Relaxed surfaces of Sc3GaN (Pm-3m)

Miller indices refer to the conventional cell with roughly a = 4.4 Å. A slab's termination, or an adsorbate's site, needn't be the most stable one. Unless it was free, the lattice is the bulk crystal's, which may come from another functional.

A (310) slab (8 Ga, 8 N and 24 Sc atoms), relaxed in r2SCAN with the first 12 atoms held:
40
Lattice="4.3689 0 0 0 13.8157 0 0 0 25.9525" pbc="T T F"
Sc 2.184 6.217 11.595
Sc 2.184 13.125 11.595
Sc 0 4.145 12.285
N 2.184 4.145 12.285
Ga 0 11.053 12.285
Sc 2.184 2.072 12.976
Sc 2.184 8.98 12.976
Sc 0 0 13.667
N 2.184 0 13.667
Ga 0 6.908 13.667
Sc 2.184 4.835 14.358
Sc 2.184 11.743 14.358
Sc 2.184 11.377 7.564
Sc 0 2.95 8.108
N 2.184 2.696 8.212
Ga 0 9.708 8.386
Sc 2.184 0.74 8.829
Sc 2.184 7.602 8.81
N 2.184 12.412 9.443
Sc 0 12.41 9.528
Ga 0 5.58 9.642
Sc 2.184 3.623 10.1
Sc 2.184 10.347 10.296
Ga 0 1.372 10.883
Sc 0 8.241 10.9
N 2.184 8.263 10.888
Sc 0 9.662 15.045
N 2.184 9.69 15.038
Ga 0 2.742 15.051
Sc 2.184 0.692 15.715
Sc 2.184 7.572 15.864
N 2.184 5.435 16.39
Ga 0 12.471 16.466
Sc 0 5.534 16.593
Sc 2.184 3.447 17.141
Sc 2.184 10.28 17.135
Ga 0 8.349 17.454
Sc 0 1.449 17.769
N 2.184 1.351 17.819
Sc 2.184 13.25 18.473
